Relaxed structures from a DFT study of the fcc Ir(111) / 6.9 Si atoms per nm² / fcc Ir(111) junction

They can include metastable forms and reference structures, such as a clean host or a free molecule. Learned potentials proposed many of the starting structures, and made any amorphous part.

The stack (Ir86Si4), relaxed in r2SCAN under constraints:
90
Lattice="8.1564 0 0 -4.0782 7.0637 0 0 0 36" pbc="T T F"
Ir 0 1.57 6.5
Ir 2.719 1.57 6.5
Ir 5.438 1.57 6.5
Ir -1.359 3.924 6.5
Ir 1.359 3.924 6.5
Ir 4.078 3.924 6.5
Ir -2.719 6.279 6.5
Ir 0 6.279 6.5
Ir 2.719 6.279 6.5
Ir 1.359 0.785 8.72
Ir 4.078 0.785 8.72
Ir 6.797 0.785 8.72
Ir 0 3.139 8.72
Ir 2.719 3.139 8.72
Ir 5.438 3.139 8.72
Ir -1.359 5.494 8.72
Ir 1.359 5.494 8.72
Ir 4.078 5.494 8.72
Ir 4.084 2.347 10.892
Ir 1.345 2.363 10.906
Ir 6.793 2.354 10.904
Ir -2.709 4.705 10.915
Ir -0.011 4.716 10.934
Ir 2.7 4.715 10.903
Ir -1.349 7.06 10.909
Ir 1.35 7.06 10.92
Ir 4.075 7.06 10.897
Ir 0.001 1.561 13.094
Ir 2.719 1.581 13.122
Ir 5.424 1.58 13.104
Ir 1.347 3.933 13.132
Ir -2.703 6.278 13.055
Ir 2.737 6.293 13.139
Ir 4.06 3.922 13.154
Ir -1.391 3.953 13.393
Ir -0.012 6.291 13.509
Si 2.718 0.205 15.314
Ir 6.793 2.092 15.346
Ir 1.32 2.342 15.346
Si 0.071 4.54 15.329
Si 5.247 4.527 15.322
Ir 2.674 4.772 15.344
Ir -3.772 6.904 15.346
Si 1.525 7.032 15.317
Ir 4.085 2.31 15.353
Ir -0.03 6.312 17.152
Ir -1.401 3.991 17.276
Ir 2.718 1.584 17.546
Ir 4.065 3.933 17.512
Ir 1.328 3.955 17.528
Ir 2.705 6.292 17.534
Ir -0.002 1.566 17.566
Ir 5.431 1.583 17.57
Ir -2.719 6.295 17.624
Ir 4.075 0.766 19.746
Ir 5.439 3.136 19.739
Ir -1.333 5.471 19.723
Ir 1.343 5.496 19.745
Ir 1.373 0.775 19.772
Ir 6.792 0.78 19.761
Ir -0.005 3.143 19.75
Ir 2.714 3.141 19.762
Ir 4.09 5.482 19.763
Ir 1.357 2.347 21.964
Ir 4.08 2.343 21.963
Ir 6.796 2.349 21.986
Ir -2.712 4.702 21.956
Ir 0.009 4.7 21.976
Ir 2.716 4.707 21.965
Ir -1.354 7.046 21.982
Ir 1.358 7.059 21.98
Ir 4.078 7.06 21.99
Ir 0 1.564 24.17
Ir 2.719 1.564 24.17
Ir 5.438 1.564 24.17
Ir -1.359 3.919 24.17
Ir 1.359 3.919 24.17
Ir 4.078 3.919 24.17
Ir -2.719 6.274 24.17
Ir 0 6.274 24.17
Ir 2.719 6.274 24.17
Ir 1.359 0.78 26.39
Ir 4.078 0.78 26.39
Ir 6.797 0.78 26.39
Ir 0 3.134 26.39
Ir 2.719 3.134 26.39
Ir 5.438 3.134 26.39
Ir -1.359 5.489 26.39
Ir 1.359 5.489 26.39
Ir 4.078 5.489 26.39

The stack (Ir95Si4), relaxed in r2SCAN under constraints:
99
Lattice="8.1564 0 0 -4.0782 7.0637 0 0 0 36" pbc="T T F"
Ir 0 1.57 6.5
Ir 2.719 1.57 6.5
Ir 5.438 1.57 6.5
Ir -1.359 3.924 6.5
Ir 1.359 3.924 6.5
Ir 4.078 3.924 6.5
Ir -2.719 6.279 6.5
Ir 0 6.279 6.5
Ir 2.719 6.279 6.5
Ir 1.359 0.785 8.72
Ir 4.078 0.785 8.72
Ir 6.797 0.785 8.72
Ir 0 3.139 8.72
Ir 2.719 3.139 8.72
Ir 5.438 3.139 8.72
Ir -1.359 5.494 8.72
Ir 1.359 5.494 8.72
Ir 4.078 5.494 8.72
Ir 2.715 0.006 10.918
Ir 5.438 0.005 10.914
Ir -1.359 2.361 10.915
Ir 1.355 2.358 10.916
Ir 4.076 2.357 10.925
Ir -0.004 4.711 10.923
Ir 2.721 4.707 10.92
Ir 5.43 4.704 10.925
Ir 4.08 7.059 10.916
Ir -0.006 1.578 13.115
Ir 2.717 1.585 13.138
Ir 5.438 1.589 13.134
Ir 1.358 3.92 13.136
Ir -2.722 6.259 13.129
Ir -0.004 6.273 13.125
Ir 2.713 6.262 13.133
Ir -1.376 3.914 13.152
Ir 4.081 3.904 13.169
Ir 4.085 0.803 15.274
Ir 6.806 0.783 15.34
Ir -0.001 3.122 15.326
Ir 1.351 5.501 15.314
Ir 1.346 0.773 15.367
Ir -1.338 5.506 15.36
Ir 4.079 5.481 15.355
Ir 2.731 3.101 15.61
Ir 5.442 3.125 15.732
Si 2.465 1.499 17.537
Si 5.612 1.469 17.534
Si -1.305 4.085 17.538
Si 3.967 4.069 17.548
Ir -0.035 1.598 17.567
Ir 1.133 4.047 17.561
Ir -2.69 6.212 17.56
Ir 2.687 6.253 17.559
Ir 0.012 6.623 17.559
Ir 5.45 3.098 19.372
Ir 2.753 3.07 19.492
Ir 1.358 0.769 19.729
Ir -1.359 5.476 19.75
Ir 4.084 5.453 19.743
Ir 4.09 0.777 19.839
Ir 6.806 0.776 19.761
Ir 0.004 3.127 19.785
Ir 1.352 5.494 19.781
Ir 4.068 2.387 21.94
Ir 2.711 0.015 21.979
Ir 5.433 0.016 21.987
Ir 1.354 2.357 21.955
Ir 6.776 2.361 21.963
Ir -0.009 4.707 21.977
Ir 2.717 4.702 21.967
Ir 5.427 4.694 21.961
Ir 4.073 7.059 21.978
Ir -0.012 1.576 24.18
Ir 2.713 1.579 24.171
Ir 5.422 1.583 24.198
Ir -1.367 3.925 24.196
Ir 1.35 3.927 24.201
Ir 4.071 3.938 24.192
Ir -2.726 6.278 24.182
Ir -0.007 6.281 24.205
Ir 2.707 6.281 24.18
Ir 1.351 0.787 26.386
Ir 4.07 0.787 26.386
Ir 6.789 0.787 26.386
Ir -0.008 3.142 26.386
Ir 2.711 3.142 26.386
Ir 5.43 3.142 26.386
Ir -1.367 5.497 26.386
Ir 1.351 5.497 26.386
Ir 4.07 5.497 26.386
Ir 2.711 0.003 28.606
Ir 5.43 0.003 28.606
Ir 8.148 0.003 28.606
Ir 1.351 2.357 28.606
Ir 4.07 2.357 28.606
Ir 6.789 2.357 28.606
Ir -0.008 4.712 28.606
Ir 2.711 4.712 28.606
Ir 5.43 4.712 28.606

The stack (Ir86Si4), relaxed in r2SCAN under constraints:
90
Lattice="8.1564 0 0 -4.0782 7.0637 0 0 0 36" pbc="T T F"
Ir 0 1.57 6.5
Ir 2.719 1.57 6.5
Ir 5.438 1.57 6.5
Ir -1.359 3.924 6.5
Ir 1.359 3.924 6.5
Ir 4.078 3.924 6.5
Ir -2.719 6.279 6.5
Ir 0 6.279 6.5
Ir 2.719 6.279 6.5
Ir 1.359 0.785 8.72
Ir 4.078 0.785 8.72
Ir 6.797 0.785 8.72
Ir 0 3.139 8.72
Ir 2.719 3.139 8.72
Ir 5.438 3.139 8.72
Ir -1.359 5.494 8.72
Ir 1.359 5.494 8.72
Ir 4.078 5.494 8.72
Ir 2.709 0.007 10.933
Ir 5.419 0.005 10.903
Ir 1.37 2.351 10.91
Ir 4.069 2.352 10.919
Ir 6.794 2.352 10.897
Ir -0.014 4.717 10.906
Ir 2.723 4.703 10.892
Ir 5.434 4.708 10.903
Ir -4.069 7.059 10.916
Ir 0.02 1.565 13.05
Ir 5.452 1.583 13.138
Ir -1.36 3.913 13.1
Ir 1.358 3.934 13.127
Ir 4.062 3.932 13.101
Ir -0.014 6.29 13.135
Ir 2.702 6.279 13.163
Ir -2.751 6.306 13.402
Ir 2.705 1.582 13.512
Ir 5.395 0.067 15.336
Ir -1.035 2.186 15.338
Si 4.238 2.314 15.331
Si 1.37 2.552 15.332
Ir 5.43 4.424 15.337
Ir -0.04 4.697 15.34
Ir 2.725 4.664 15.338
Si -1.29 6.9 15.333
Si 3.899 6.88 15.337
Ir 2.707 1.586 17.151
Ir -2.746 6.312 17.268
Ir 5.456 1.587 17.528
Ir 1.361 3.936 17.545
Ir -0.011 6.293 17.532
Ir 2.703 6.28 17.514
Ir 0.024 1.567 17.62
Ir -1.358 3.916 17.572
Ir 4.062 3.934 17.566
Ir 2.704 0.018 19.718
Ir 4.064 2.352 19.737
Ir -4.065 7.058 19.749
Ir 5.42 0.013 19.758
Ir 1.378 2.351 19.752
Ir 6.791 2.36 19.764
Ir -2.721 4.716 19.753
Ir -0.015 4.718 19.755
Ir 2.723 4.707 19.773
Ir 1.362 0.787 21.962
Ir 4.07 0.786 21.964
Ir 6.802 0.783 21.969
Ir 0.006 3.142 21.974
Ir 2.726 3.142 21.973
Ir 5.438 3.14 21.965
Ir -1.359 5.503 21.967
Ir 1.357 5.503 21.971
Ir 4.081 5.493 21.972
Ir 0.001 1.575 24.168
Ir 2.72 1.575 24.168
Ir 5.438 1.575 24.168
Ir -1.359 3.929 24.168
Ir 1.36 3.929 24.168
Ir 4.079 3.929 24.168
Ir -2.718 6.284 24.168
Ir 0.001 6.284 24.168
Ir 2.72 6.284 24.168
Ir 0.001 0.005 26.387
Ir 2.72 0.005 26.387
Ir 5.438 0.005 26.387
Ir -1.359 2.36 26.387
Ir 1.36 2.36 26.387
Ir 4.079 2.36 26.387
Ir -2.718 4.714 26.387
Ir 0.001 4.714 26.387
Ir 2.72 4.714 26.387

The stack (Ir87Si4), relaxed in r2SCAN under constraints:
91
Lattice="8.1564 0 0 -4.0782 7.0637 0 0 0 36" pbc="T T F"
Ir 0 1.57 6.5
Ir 2.719 1.57 6.5
Ir 5.438 1.57 6.5
Ir -1.359 3.924 6.5
Ir 1.359 3.924 6.5
Ir 4.078 3.924 6.5
Ir -2.719 6.279 6.5
Ir 0 6.279 6.5
Ir 2.719 6.279 6.5
Ir 1.359 0.785 8.72
Ir 4.078 0.785 8.72
Ir 6.797 0.785 8.72
Ir 0 3.139 8.72
Ir 2.719 3.139 8.72
Ir 5.438 3.139 8.72
Ir -1.359 5.494 8.72
Ir 1.359 5.494 8.72
Ir 4.078 5.494 8.72
Ir 5.436 4.708 10.84
Ir 1.358 2.354 10.935
Ir 4.081 2.355 10.912
Ir 6.791 2.354 10.911
Ir -0.005 4.71 10.909
Ir 2.721 4.712 10.913
Ir -1.361 7.058 10.91
Ir 1.357 7.062 10.933
Ir 4.074 7.058 10.913
Ir -1.384 3.937 13.13
Ir 4.103 3.939 13.129
Ir -2.72 6.25 13.129
Ir 0.015 1.579 13.15
Ir 2.708 1.576 13.151
Ir 5.438 1.61 13.16
Ir 1.359 3.909 13.151
Ir -0.038 6.256 13.151
Ir 2.75 6.26 13.167
Si 5.409 0.003 14.976
Si 1.351 0.485 15.097
Si -0.265 3.289 15.105
Si 2.976 3.295 15.094
Ir 5.435 3.139 15.528
Ir -1.355 5.5 15.521
Ir 4.079 5.494 15.533
Ir 3.513 1.111 15.746
Ir 7.331 1.095 15.727
Ir 1.359 4.863 15.735
Ir 5.44 0.002 17.577
Ir -2.717 4.71 17.848
Ir -1.358 2.382 17.896
Ir 1.365 2.355 17.861
Ir 4.089 2.387 17.904
Ir -0.023 4.7 17.901
Ir 2.748 4.701 17.899
Ir -1.379 7.044 17.906
Ir -4.054 7.05 17.896
Ir 0.007 1.574 20.071
Ir 2.716 1.573 20.075
Ir 5.44 1.561 20.054
Ir -1.368 3.931 20.09
Ir 1.361 3.92 20.073
Ir 4.09 3.932 20.091
Ir -2.719 6.268 20.091
Ir 0.01 6.284 20.057
Ir 2.712 6.285 20.054
Ir 1.36 0.779 22.307
Ir 4.078 0.786 22.277
Ir 6.8 0.786 22.275
Ir -0.005 3.143 22.307
Ir 2.725 3.143 22.307
Ir 5.438 3.133 22.318
Ir -1.352 5.498 22.318
Ir 1.36 5.492 22.277
Ir 4.073 5.498 22.318
Ir 0 0 24.501
Ir 2.719 0 24.501
Ir 5.438 0 24.501
Ir -1.36 2.354 24.501
Ir 1.359 2.354 24.501
Ir 4.078 2.354 24.501
Ir -2.719 4.709 24.501
Ir 0 4.709 24.501
Ir 2.719 4.709 24.501
Ir 0 1.569 26.721
Ir 2.719 1.569 26.721
Ir 5.438 1.569 26.721
Ir -1.36 3.924 26.721
Ir 1.359 3.924 26.721
Ir 4.078 3.924 26.721
Ir -2.719 6.279 26.721
Ir 0 6.279 26.721
Ir 2.719 6.279 26.721

The stack (Ir85Si4), relaxed in r2SCAN under constraints:
89
Lattice="8.1564 0 0 -4.0782 7.0637 0 0 0 36" pbc="T T F"
Ir 0 1.57 6.5
Ir 2.719 1.57 6.5
Ir 5.438 1.57 6.5
Ir -1.359 3.924 6.5
Ir 1.359 3.924 6.5
Ir 4.078 3.924 6.5
Ir -2.719 6.279 6.5
Ir 0 6.279 6.5
Ir 2.719 6.279 6.5
Ir 1.359 0.785 8.72
Ir 4.078 0.785 8.72
Ir 6.797 0.785 8.72
Ir 0 3.139 8.72
Ir 2.719 3.139 8.72
Ir 5.438 3.139 8.72
Ir -1.359 5.494 8.72
Ir 1.359 5.494 8.72
Ir 4.078 5.494 8.72
Ir 0.016 0.013 10.916
Ir 2.714 0.008 10.943
Ir 5.418 0.009 10.891
Ir 1.367 2.349 10.928
Ir 4.068 2.351 10.927
Ir 6.793 2.355 10.891
Ir -0.016 4.714 10.896
Ir 2.715 4.699 10.908
Ir 5.431 4.706 10.893
Ir 0.009 1.57 13.108
Ir -1.366 3.906 13.116
Ir 1.382 3.936 13.138
Ir 4.058 3.938 13.097
Ir 2.724 6.255 13.085
Ir 5.455 1.564 13.159
Ir 0.011 6.277 13.152
Ir -2.737 6.304 13.268
Ir 2.735 1.61 13.538
Ir -1.241 2.244 15.309
Si 4.211 2.4 15.334
Si 1.322 2.565 15.289
Ir 5.343 4.575 15.295
Ir 0.001 4.676 15.299
Si 3.91 6.678 15.267
Si -1.313 6.908 15.286
Ir 1.501 6.945 15.298
Ir 1.247 0.74 17.03
Ir 3.986 0.77 17.277
Ir 2.636 3.09 17.293
Ir 3.997 5.449 17.433
Ir -1.444 5.476 17.443
Ir 6.715 0.744 17.51
Ir -0.06 3.138 17.505
Ir 5.375 3.104 17.484
Ir 1.313 5.459 17.465
Ir 2.647 1.53 19.619
Ir -0.033 1.525 19.676
Ir 5.371 1.519 19.674
Ir -1.419 3.889 19.669
Ir 1.321 3.874 19.68
Ir 4.004 3.874 19.673
Ir -0.058 6.249 19.659
Ir 2.669 6.236 19.685
Ir -2.79 6.257 19.655
Ir -1.42 7.03 21.848
Ir 1.304 2.317 21.9
Ir 4.018 2.311 21.868
Ir 6.74 2.316 21.883
Ir -0.057 4.675 21.879
Ir 2.664 4.669 21.902
Ir 5.383 4.677 21.881
Ir 1.298 7.023 21.906
Ir 4.019 7.029 21.9
Ir 1.301 0.749 24.081
Ir 4.019 0.749 24.081
Ir 6.738 0.749 24.081
Ir -0.059 3.103 24.081
Ir 2.66 3.103 24.081
Ir 5.379 3.103 24.081
Ir -1.418 5.458 24.081
Ir 1.301 5.458 24.081
Ir 4.019 5.458 24.081
Ir -0.059 1.534 26.301
Ir 2.66 1.534 26.301
Ir 5.379 1.534 26.301
Ir -1.418 3.888 26.301
Ir 1.301 3.888 26.301
Ir 4.019 3.888 26.301
Ir -2.778 6.243 26.301
Ir -0.059 6.243 26.301
Ir 2.66 6.243 26.301

One of the parted halves (Ir44Si), relaxed in r2SCAN with the first 18 atoms held:
45
Lattice="8.1564 0 0 -4.0782 7.0637 0 0 0 36" pbc="T T F"
Ir 0 1.57 6.5
Ir 2.719 1.57 6.5
Ir 5.438 1.57 6.5
Ir -1.359 3.924 6.5
Ir 1.359 3.924 6.5
Ir 4.078 3.924 6.5
Ir -2.719 6.279 6.5
Ir 0 6.279 6.5
Ir 2.719 6.279 6.5
Ir 1.359 0.785 8.72
Ir 4.078 0.785 8.72
Ir 6.797 0.785 8.72
Ir 0 3.139 8.72
Ir 2.719 3.139 8.72
Ir 5.438 3.139 8.72
Ir -1.359 5.494 8.72
Ir 1.359 5.494 8.72
Ir 4.078 5.494 8.72
Ir 2.717 0.002 10.93
Ir 5.447 0.005 10.912
Ir 8.145 0.006 10.909
Ir 6.796 2.341 10.909
Ir 1.357 2.353 10.929
Ir 4.08 2.352 10.929
Ir 0 4.707 10.93
Ir 2.717 4.712 10.929
Ir 5.434 4.707 10.929
Ir -0.014 1.563 13.134
Ir 5.445 1.562 13.135
Ir -1.363 3.937 13.149
Ir -2.71 6.27 13.147
Ir -0.013 6.272 13.146
Ir 2.717 6.29 13.136
Ir 2.717 1.567 13.151
Ir 1.355 3.923 13.152
Ir 4.077 3.925 13.153
Si -1.367 5.489 15.218
Ir 1.357 0.801 15.319
Ir 4.071 0.8 15.321
Ir 6.794 0.784 15.315
Ir 0.012 3.13 15.32
Ir 2.712 3.136 15.341
Ir 5.415 3.127 15.319
Ir 1.369 5.481 15.319
Ir 4.058 5.481 15.32

One of the parted halves (Ir42Si3), relaxed in r2SCAN with the first 18 atoms held:
45
Lattice="8.1564 0 0 -4.0782 7.0637 0 0 0 36" pbc="T T F"
Ir -0.002 0.079 24.164
Ir 2.717 0.079 24.164
Ir 5.436 0.079 24.164
Ir -1.361 2.434 24.164
Ir 1.357 2.434 24.164
Ir 4.076 2.434 24.164
Ir -2.721 4.788 24.164
Ir -0.002 4.788 24.164
Ir 2.717 4.788 24.164
Ir -0.002 1.649 26.384
Ir 2.717 1.649 26.384
Ir 5.436 1.649 26.384
Ir -1.361 4.004 26.384
Ir 1.357 4.004 26.384
Ir 4.076 4.004 26.384
Ir -2.721 6.358 26.384
Ir -0.002 6.358 26.384
Ir 2.717 6.358 26.384
Si 1.642 2.271 17.439
Si 6.51 2.273 17.445
Si -0.002 5.121 17.442
Ir -0.002 0.562 17.483
Ir 2.301 4.549 17.483
Ir -2.307 4.553 17.485
Ir 2.702 0.074 17.572
Ir 5.452 0.072 17.571
Ir 4.076 2.453 17.571
Ir 2.703 1.66 19.721
Ir 5.451 1.658 19.72
Ir 4.076 4.027 19.696
Ir -2.743 6.346 19.692
Ir 0.001 6.341 19.72
Ir 2.736 6.346 19.696
Ir -0.001 1.656 19.808
Ir -1.354 4 19.807
Ir 1.351 4 19.81
Ir 4.079 5.575 21.937
Ir 1.365 0.866 21.963
Ir 4.077 0.865 22.001
Ir 6.79 0.865 21.963
Ir -0.003 3.219 21.956
Ir 2.72 3.214 21.963
Ir 5.433 3.215 21.963
Ir -1.356 5.58 21.963
Ir 1.355 5.579 21.963

One of the parted halves (Ir50Si4), relaxed in r2SCAN with the first 18 atoms held:
54
Lattice="8.1564 0 0 -4.0782 7.0637 0 0 0 36" pbc="T T F"
Ir 0 1.57 6.5
Ir 2.719 1.57 6.5
Ir 5.438 1.57 6.5
Ir -1.359 3.924 6.5
Ir 1.359 3.924 6.5
Ir 4.078 3.924 6.5
Ir -2.719 6.279 6.5
Ir 0 6.279 6.5
Ir 2.719 6.279 6.5
Ir 1.359 0.785 8.72
Ir 4.078 0.785 8.72
Ir 6.797 0.785 8.72
Ir 0 3.139 8.72
Ir 2.719 3.139 8.72
Ir 5.438 3.139 8.72
Ir -1.359 5.494 8.72
Ir 1.359 5.494 8.72
Ir 4.078 5.494 8.72
Ir 0.004 0.008 10.923
Ir 2.713 0.001 10.91
Ir 5.428 0.007 10.929
Ir -1.356 2.349 10.916
Ir 1.363 2.354 10.911
Ir 4.075 2.359 10.911
Ir -2.708 4.704 10.929
Ir 0.007 4.708 10.914
Ir 2.713 4.703 10.924
Ir 5.444 1.572 13.145
Ir 4.074 3.94 13.134
Ir -2.737 6.272 13.133
Ir 0 6.272 13.145
Ir 2.712 6.282 13.091
Ir -0.001 1.585 13.161
Ir 2.716 1.57 13.155
Ir -1.346 3.916 13.155
Ir 1.343 3.914 13.162
Ir 6.808 0.793 15.345
Ir 5.441 3.166 15.309
Ir -1.383 5.48 15.309
Ir 1.36 5.478 15.344
Ir 1.371 0.781 15.354
Ir 4.066 0.791 15.375
Ir 2.726 3.132 15.353
Ir 4.065 5.499 15.39
Ir -0.055 3.173 15.804
Ir 5.43 0.004 17.52
Si 1.773 2.115 17.512
Si 6.655 2.104 17.463
Si 0.145 4.956 17.465
Ir 0.024 0.249 17.58
Ir 4.327 2.521 17.587
Ir 2.514 4.564 17.579
Si 4.979 4.973 17.616
Ir -1.379 6.764 17.588

One of the parted halves (Ir36), relaxed in r2SCAN with the first 18 atoms held:
36
Lattice="8.1564 0 0 -4.0782 7.0637 0 0 0 36" pbc="T T F"
Ir -0.002 0.079 24.164
Ir 2.717 0.079 24.164
Ir 5.436 0.079 24.164
Ir -1.361 2.434 24.164
Ir 1.357 2.434 24.164
Ir 4.076 2.434 24.164
Ir -2.721 4.788 24.164
Ir -0.002 4.788 24.164
Ir 2.717 4.788 24.164
Ir -0.002 1.649 26.384
Ir 2.717 1.649 26.384
Ir 5.436 1.649 26.384
Ir -1.361 4.004 26.384
Ir 1.357 4.004 26.384
Ir 4.076 4.004 26.384
Ir -2.721 6.358 26.384
Ir -0.002 6.358 26.384
Ir 2.717 6.358 26.384
Ir -0.001 1.649 19.802
Ir 2.718 1.649 19.802
Ir 5.437 1.65 19.802
Ir -1.36 4.004 19.801
Ir 1.358 4.004 19.801
Ir 4.078 4.004 19.801
Ir -2.72 6.359 19.802
Ir 0 6.358 19.801
Ir 2.718 6.358 19.802
Ir 1.359 0.865 21.979
Ir 4.077 0.865 21.979
Ir 6.796 0.865 21.979
Ir -0.001 3.219 21.979
Ir 2.718 3.219 21.979
Ir 5.437 3.219 21.979
Ir -1.36 5.574 21.979
Ir 1.359 5.574 21.979
Ir 4.078 5.574 21.979

One of the parted halves (Ir41Si4), relaxed in r2SCAN with the first 18 atoms held:
45
Lattice="8.1564 0 0 -4.0782 7.0637 0 0 0 36" pbc="T T F"
Ir -0.002 0.079 24.164
Ir 2.717 0.079 24.164
Ir 5.436 0.079 24.164
Ir -1.361 2.434 24.164
Ir 1.357 2.434 24.164
Ir 4.076 2.434 24.164
Ir -2.721 4.788 24.164
Ir -0.002 4.788 24.164
Ir 2.717 4.788 24.164
Ir -0.002 1.649 26.384
Ir 2.717 1.649 26.384
Ir 5.436 1.649 26.384
Ir -1.361 4.004 26.384
Ir 1.357 4.004 26.384
Ir 4.076 4.004 26.384
Ir -2.721 6.358 26.384
Ir -0.002 6.358 26.384
Ir 2.717 6.358 26.384
Ir 0.025 0.377 17.514
Si 1.829 2.17 17.484
Ir 4.295 2.592 17.524
Ir 2.475 4.626 17.513
Ir -1.378 6.894 17.523
Ir 5.447 0.077 17.585
Si 6.66 2.181 17.639
Si 0.148 5.037 17.641
Si 5.031 5.031 17.588
Ir -1.305 3.968 19.291
Ir 2.729 1.643 19.711
Ir -2.733 6.356 19.747
Ir 2.73 6.35 19.726
Ir 0.023 1.658 19.797
Ir 5.434 1.662 19.761
Ir 1.357 3.977 19.793
Ir 4.068 4.009 19.757
Ir -0.011 6.351 19.759
Ir -0.008 3.222 21.949
Ir 1.372 0.871 21.981
Ir 4.087 0.859 22.016
Ir 6.797 0.873 21.966
Ir 2.719 3.206 21.979
Ir 5.444 3.223 21.952
Ir -1.361 5.566 21.952
Ir 1.349 5.567 21.966
Ir 4.087 5.57 21.951

One of the parted halves (Ir51Si3), relaxed in r2SCAN with the first 18 atoms held:
54
Lattice="8.1564 0 0 -4.0782 7.0637 0 0 0 36" pbc="T T F"
Ir 0 1.57 6.5
Ir 2.719 1.57 6.5
Ir 5.438 1.57 6.5
Ir -1.359 3.924 6.5
Ir 1.359 3.924 6.5
Ir 4.078 3.924 6.5
Ir -2.719 6.279 6.5
Ir 0 6.279 6.5
Ir 2.719 6.279 6.5
Ir 1.359 0.785 8.72
Ir 4.078 0.785 8.72
Ir 6.797 0.785 8.72
Ir 0 3.139 8.72
Ir 2.719 3.139 8.72
Ir 5.438 3.139 8.72
Ir -1.359 5.494 8.72
Ir 1.359 5.494 8.72
Ir 4.078 5.494 8.72
Ir 0.008 0.004 10.934
Ir 2.719 0.002 10.909
Ir 5.431 0.004 10.934
Ir 6.796 2.347 10.915
Ir 1.362 2.354 10.91
Ir 4.076 2.353 10.91
Ir 0.007 4.713 10.916
Ir 2.72 4.701 10.934
Ir 5.431 4.712 10.915
Ir -0.003 1.562 13.148
Ir 5.441 1.561 13.148
Ir -1.359 3.924 13.144
Ir 1.365 3.929 13.149
Ir 4.073 3.931 13.148
Ir -2.726 6.279 13.148
Ir 0.007 6.28 13.149
Ir 2.72 6.279 13.11
Ir 2.719 1.569 13.172
Ir -0.01 3.145 15.296
Ir 5.449 3.145 15.294
Ir -1.359 5.48 15.297
Ir 1.378 0.795 15.409
Ir 4.057 0.796 15.412
Ir 6.796 0.801 15.386
Ir 2.719 3.115 15.412
Ir 1.346 5.486 15.385
Ir 4.092 5.484 15.386
Ir 0.013 0.008 17.535
Ir 5.426 0.009 17.535
Ir 2.72 4.694 17.535
Ir 0.956 2.589 17.616
Ir 4.485 2.589 17.614
Ir -1.359 6.6 17.615
Si 6.799 2.028 17.652
Si 0.284 4.874 17.653
Si 5.156 4.875 17.651

One of the parted halves (Ir35Si), relaxed in r2SCAN with the first 18 atoms held:
36
Lattice="8.1564 0 0 -4.0782 7.0637 0 0 0 36" pbc="T T F"
Ir -0.002 0.079 24.164
Ir 2.717 0.079 24.164
Ir 5.436 0.079 24.164
Ir -1.361 2.434 24.164
Ir 1.357 2.434 24.164
Ir 4.076 2.434 24.164
Ir -2.721 4.788 24.164
Ir -0.002 4.788 24.164
Ir 2.717 4.788 24.164
Ir -0.002 1.649 26.384
Ir 2.717 1.649 26.384
Ir 5.436 1.649 26.384
Ir -1.361 4.004 26.384
Ir 1.357 4.004 26.384
Ir 4.076 4.004 26.384
Ir -2.721 6.358 26.384
Ir -0.002 6.358 26.384
Ir 2.717 6.358 26.384
Ir 2.743 1.659 19.792
Ir 5.423 1.659 19.793
Ir -1.383 4.024 19.793
Ir 1.375 4.012 19.79
Ir 4.08 4.005 19.768
Ir -2.72 6.337 19.792
Ir 2.714 6.333 19.794
Ir -0.003 6.357 19.795
Si 0.004 1.652 19.883
Ir 1.348 0.869 21.969
Ir 4.079 0.856 21.988
Ir 6.805 0.87 21.97
Ir 0 3.208 21.969
Ir 2.717 3.219 21.97
Ir 5.436 3.219 21.972
Ir -1.351 5.58 21.989
Ir 1.351 5.578 21.987
Ir 4.077 5.572 21.972
